Relaxed structures: P-6m2 MoP(10-10) on Ia-3 In2O3(100)

10 cells of MoP(10-10) on 1 of In2O3(100), with [1-211] along [001]; the film is strained by +0.9% and −0.6% in the plane and −0.2% along its normal. The learned potential PET-MAD placed the film on the substrate, for up to three pairs of terminations. DFT then relaxed up to 6 Å on each side of the interface, with the rest of the substrate held and the rest of the film rigid, and the same atoms of each slab alone.

The strained slab of P-6m2 MoP(10-10) alone (50 Mo and 50 P atoms), relaxed in r2SCAN+rVV10:
100
Lattice="10.1503 0 0 0 10.1503 0 0 0 25.6" pbc="T T F"
P 7.929 0.729 6.8
P 0.824 1.744 6.8
P 3.869 2.759 6.8
P 6.914 3.774 6.8
P 9.959 4.789 6.8
P 2.854 5.804 6.8
P 5.899 6.819 6.8
P 8.944 7.834 6.8
P 1.839 8.849 6.8
P 4.884 9.864 6.8
Mo 2.854 0.729 7.838
Mo 5.899 1.744 7.838
Mo 8.944 2.759 7.838
Mo 1.839 3.774 7.838
Mo 4.884 4.789 7.838
Mo 7.929 5.804 7.838
Mo 0.824 6.819 7.838
Mo 3.869 7.834 7.838
Mo 6.914 8.849 7.838
Mo 9.959 9.864 7.838
P 6.406 0.221 9.648
P 9.451 1.236 9.648
P 2.346 2.251 9.648
P 5.391 3.266 9.648
P 8.436 4.282 9.648
P 1.331 5.296 9.648
P 4.376 6.311 9.648
P 7.421 7.327 9.648
P 0.316 8.342 9.648
P 3.361 9.357 9.648
Mo 1.331 0.221 10.574
Mo 4.376 1.236 10.574
Mo 7.421 2.251 10.574
Mo 0.316 3.266 10.574
Mo 3.361 4.281 10.574
Mo 6.406 5.296 10.574
Mo 9.451 6.311 10.574
Mo 2.346 7.327 10.574
Mo 5.391 8.341 10.574
Mo 8.436 9.357 10.574
P 7.929 0.729 12.43
P 0.824 1.744 12.43
P 3.869 2.759 12.43
P 6.914 3.774 12.43
P 9.959 4.789 12.43
P 2.854 5.804 12.43
P 5.899 6.819 12.43
P 8.944 7.834 12.43
P 1.839 8.849 12.43
P 4.884 9.864 12.43
Mo 2.853 0.731 13.362
Mo 5.899 1.746 13.362
Mo 8.944 2.761 13.362
Mo 1.838 3.776 13.362
Mo 4.883 4.791 13.362
Mo 7.929 5.806 13.362
Mo 0.823 6.821 13.362
Mo 3.868 7.836 13.362
Mo 6.913 8.851 13.362
Mo 9.959 9.866 13.362
P 6.404 0.224 15.223
P 9.449 1.239 15.223
P 2.344 2.254 15.223
P 5.389 3.269 15.223
P 8.434 4.284 15.223
P 1.329 5.299 15.223
P 4.374 6.314 15.223
P 7.419 7.329 15.223
P 0.314 8.344 15.223
P 3.359 9.359 15.223
Mo 1.327 0.225 16.143
Mo 4.372 1.24 16.143
Mo 7.418 2.255 16.143
Mo 0.312 3.27 16.143
Mo 3.358 4.285 16.143
Mo 6.403 5.3 16.143
Mo 9.448 6.315 16.143
Mo 2.342 7.33 16.143
Mo 5.388 8.345 16.143
Mo 8.433 9.36 16.143
P 7.925 0.733 18.045
P 0.82 1.748 18.045
P 3.865 2.763 18.045
P 6.91 3.778 18.045
P 9.955 4.793 18.045
P 2.85 5.808 18.045
P 5.895 6.823 18.045
P 8.94 7.838 18.045
P 1.835 8.853 18.045
P 4.88 9.868 18.045
Mo 2.849 0.735 18.745
Mo 5.894 1.75 18.745
Mo 8.939 2.765 18.745
Mo 1.834 3.78 18.745
Mo 4.879 4.795 18.745
Mo 7.924 5.81 18.745
Mo 0.819 6.825 18.745
Mo 3.864 7.84 18.745
Mo 6.909 8.855 18.745
Mo 9.954 9.87 18.745

The interface (64 In, 50 Mo, 96 O and 50 P atoms), relaxed in r2SCAN+rVV10:
260
Lattice="10.1503 0 0 0 10.1503 0 0 0 50.4" pbc="T T F"
O 9.063 6.175 7.574
In 9.81 7.582 8.783
In 8.007 5.124 8.992
In 4.911 7.549 9.101
O 1.586 8.314 9.226
In 2.464 0.05 9.315
O 6.762 7.004 9.335
O 3.758 1.6 9.679
O 9.254 3.575 9.789
O 6.848 0.972 9.873
O 3.711 6.112 9.88
O 8.887 9.05 9.871
O 6.502 4.15 10.063
O 4.015 9.008 10.181
O 1.096 1.173 10.324
O 9.12 6.37 10.453
In 7.719 2.528 10.9
In 5.231 0.528 11.015
In 2.558 7.486 11.128
In 2.567 2.405 11.245
In 5.186 5.231 11.213
In 7.685 7.775 11.177
In 10.044 4.728 11.325
In 10.078 9.917 11.299
O 3.969 3.799 12.117
O 1.167 6.225 12.136
O 6.163 8.992 12.095
O 9.011 1.278 12.188
O 6.661 6.248 12.433
O 1.588 8.976 12.38
O 3.58 1.018 12.496
O 1.238 3.496 12.488
O 6.303 1.668 12.556
O 8.538 3.937 12.559
O 3.912 6.586 12.581
O 8.939 8.676 12.713
In 7.537 0.091 13.358
In 2.576 5.068 13.367
In 4.767 2.494 13.716
In 9.784 2.545 13.714
In 0.34 7.61 13.696
In 5.429 7.638 13.665
In 7.593 5.089 14.032
In 2.547 10.12 14.021
O 1.201 1.568 14.794
O 6.276 3.507 14.794
O 8.949 6.643 14.794
O 3.874 8.582 14.794
O 8.582 1.111 14.885
O 3.507 3.964 14.885
O 1.568 6.186 14.885
O 6.643 9.04 14.885
O 3.964 1.201 15.252
O 9.04 3.874 15.252
O 6.186 6.276 15.252
O 1.111 8.949 15.252
In 0 0.34 16.221
In 2.538 2.538 16.221
In 7.613 2.538 16.221
In 5.075 4.735 16.221
In 0 5.415 16.221
In 2.538 7.613 16.221
In 7.613 7.613 16.221
In 5.075 9.81 16.221
O 6.186 1.201 17.191
O 1.111 3.874 17.191
O 3.964 6.276 17.191
O 9.04 8.949 17.191
O 1.568 1.111 17.558
O 8.949 1.568 17.648
O 3.874 3.507 17.648
O 6.643 3.964 17.558
O 8.582 6.186 17.558
O 1.201 6.643 17.648
O 6.276 8.582 17.648
O 3.507 9.04 17.558
In 7.613 0 18.419
In 2.538 5.075 18.419
In 0.34 2.538 18.759
In 5.415 2.538 18.759
In 4.735 7.613 18.759
In 9.81 7.613 18.759
In 2.538 0 19.099
In 7.613 5.075 19.099
O 3.874 1.568 19.87
O 8.949 3.507 19.87
O 6.276 6.643 19.87
O 1.201 8.582 19.87
O 6.643 1.111 19.96
O 1.568 3.964 19.96
O 3.507 6.186 19.96
O 8.582 9.04 19.96
O 1.111 1.201 20.327
O 6.186 3.874 20.327
O 9.04 6.276 20.327
O 3.964 8.949 20.327
In 5.075 0.34 21.296
In 2.538 2.538 21.296
In 7.613 2.538 21.296
In 0 4.735 21.296
In 5.075 5.415 21.296
In 2.538 7.613 21.296
In 7.613 7.613 21.296
In 0 9.81 21.296
O 9.04 1.201 22.266
O 3.964 3.874 22.266
O 1.111 6.276 22.266
O 6.186 8.949 22.266
O 3.507 1.111 22.633
O 8.582 3.964 22.633
O 6.643 6.186 22.633
O 1.568 9.04 22.633
O 6.276 1.568 22.723
O 1.201 3.507 22.723
O 3.874 6.643 22.723
O 8.949 8.582 22.723
In 7.594 0.018 23.493
In 2.548 5.07 23.5
In 4.717 2.513 23.838
In 9.819 2.535 23.828
In 0.347 7.612 23.837
In 5.367 7.663 23.832
In 7.611 5.101 24.165
In 2.555 10.115 24.182
O 1.199 1.533 24.9
O 6.26 3.55 24.85
O 8.557 1.158 25.026
O 1.571 6.203 24.985
O 3.811 8.54 24.969
O 6.548 9.132 25.009
O 3.478 3.91 25.053
O 8.927 6.655 25.085
O 3.998 1.164 25.408
O 9.056 3.912 25.406
O 6.197 6.332 25.352
O 1.071 8.935 25.359
In 10.121 0.276 26.336
In 7.55 2.589 26.297
In 5.025 4.846 26.29
In 0.097 5.415 26.29
In 7.533 7.746 26.293
In 2.549 2.411 26.38
In 4.916 9.693 26.54
In 2.439 7.713 26.551
O 1.12 3.834 27.334
O 3.81 6.211 27.256
O 8.952 8.961 27.271
O 6.095 1.19 27.45
O 6.602 4.083 27.514
O 1.442 1.087 27.658
O 1.012 6.593 27.75
O 3.296 9.203 27.742
O 8.75 1.586 27.778
O 6.253 8.501 27.774
O 3.743 3.438 27.885
In 2.459 5.16 28.378
In 7.553 10.027 28.38
In 0.254 2.433 28.648
In 5.498 2.771 28.65
O 9.253 4.077 29.468
P 4.121 9.161 30.843
P 7.166 0.039 30.931
P 3.083 2.092 30.906
P 2.105 5.117 30.925
P 5.132 6.107 30.885
P 8.165 7.19 30.872
P 1.089 8.163 30.865
P 0.06 1.05 30.956
P 6.151 3.051 31.025
P 9.192 4.143 31.01
Mo 3.12 7.167 31.948
Mo 2.107 0.036 31.955
Mo 5.086 1.016 31.968
Mo 8.186 2.054 31.997
Mo 1.101 3.075 31.979
Mo 4.115 4.104 31.986
Mo 7.141 5.155 31.963
Mo 0.065 6.191 31.955
Mo 6.124 8.141 31.957
Mo 9.207 9.17 31.967
P 8.689 0.544 33.801
P 1.58 1.554 33.788
P 4.613 2.568 33.791
P 7.665 3.598 33.791
P 0.561 4.629 33.775
P 3.609 5.634 33.78
P 6.653 6.646 33.783
P 9.693 7.657 33.784
P 2.594 8.664 33.766
P 5.634 9.681 33.773
Mo 3.601 0.544 34.706
Mo 6.651 1.563 34.708
Mo 9.704 2.581 34.711
Mo 2.586 3.594 34.707
Mo 5.637 4.612 34.707
Mo 8.678 5.63 34.708
Mo 1.576 6.643 34.704
Mo 4.624 7.656 34.705
Mo 7.664 8.67 34.706
Mo 0.569 9.68 34.706
P 7.16 0.042 36.565
P 0.054 1.057 36.565
P 3.1 2.072 36.565
P 6.145 3.087 36.565
P 9.19 4.102 36.565
P 2.084 5.117 36.565
P 5.13 6.132 36.565
P 8.175 7.147 36.565
P 1.069 8.162 36.565
P 4.114 9.177 36.565
Mo 2.084 0.044 37.497
Mo 5.129 1.059 37.497
Mo 8.174 2.074 37.497
Mo 1.069 3.089 37.497
Mo 4.114 4.104 37.497
Mo 7.159 5.119 37.497
Mo 0.054 6.134 37.497
Mo 3.099 7.149 37.497
Mo 6.144 8.164 37.497
Mo 9.189 9.179 37.497
P 8.679 0.552 39.358
P 1.574 1.567 39.358
P 4.619 2.582 39.358
P 7.664 3.597 39.358
P 0.559 4.612 39.358
P 3.604 5.627 39.358
P 6.649 6.642 39.358
P 9.694 7.657 39.358
P 2.589 8.672 39.358
P 5.634 9.687 39.358
Mo 3.603 0.553 40.278
Mo 6.648 1.569 40.278
Mo 9.693 2.583 40.278
Mo 2.588 3.599 40.278
Mo 5.633 4.614 40.278
Mo 8.678 5.629 40.278
Mo 1.573 6.644 40.278
Mo 4.618 7.659 40.278
Mo 7.663 8.674 40.278
Mo 0.558 9.689 40.278
P 7.155 0.046 42.18
P 0.05 1.061 42.18
P 3.095 2.076 42.18
P 6.14 3.091 42.18
P 9.185 4.106 42.18
P 2.08 5.122 42.18
P 5.125 6.136 42.18
P 8.17 7.152 42.18
P 1.065 8.167 42.18
P 4.11 9.182 42.18
Mo 2.079 0.048 42.88
Mo 5.124 1.063 42.88
Mo 8.169 2.078 42.88
Mo 1.064 3.093 42.88
Mo 4.109 4.108 42.88
Mo 7.154 5.123 42.88
Mo 0.049 6.138 42.88
Mo 3.094 7.153 42.88
Mo 6.139 8.168 42.88
Mo 9.184 9.183 42.88
